Relaxed surfaces of Sn4WO11 (P-1)

Miller indices refer to the conventional cell with roughly a = 14.5 Å, b = 4.8 Å, c = 5.6 Å, alpha = 89.7°, beta = 80.8°, gamma = 81.2°. A slab's termination, or an adsorbate's site, needn't be the most stable one. Unless it was free, the lattice is the bulk crystal's, which may come from another functional.

A (100) slab (22 O, 8 Sn and 2 W atoms), relaxed in r2SCAN:
32
Lattice="4.749 0 0 0.0448 5.6805 0 0 0 28.6566" pbc="T T F"
O 3.17 2.459 7.48
O 0.941 3.755 8.288
O 1.079 0.941 8.372
W 2.101 2.392 8.798
Sn 4.659 5.191 9.189
O 3.195 3.914 9.842
O 3.452 1.111 9.873
O 1.14 2.638 10.781
O 0.903 5.479 10.893
Sn 4.545 1.407 11.671
Sn 2.214 4.174 11.681
O 3.494 5.496 12.547
O 3.266 2.656 12.582
O 0.797 1.12 13.458
O 1.159 3.952 13.451
Sn 2.159 2.397 14.328
Sn 4.556 5.238 14.328
O 3.159 0.843 15.206
O 3.521 3.675 15.199
O 1.052 2.139 16.074
O 0.869 4.979 16.11
Sn 2.104 0.62 16.975
Sn 4.522 3.387 16.986
O 3.46 4.996 17.764
O 3.178 2.157 17.876
O 1.123 0.881 18.814
O 0.866 3.684 18.784
Sn 4.453 5.284 19.468
W 2.217 2.403 19.858
O 3.239 3.854 20.285
O 3.377 1.04 20.369
O 1.148 2.336 21.177
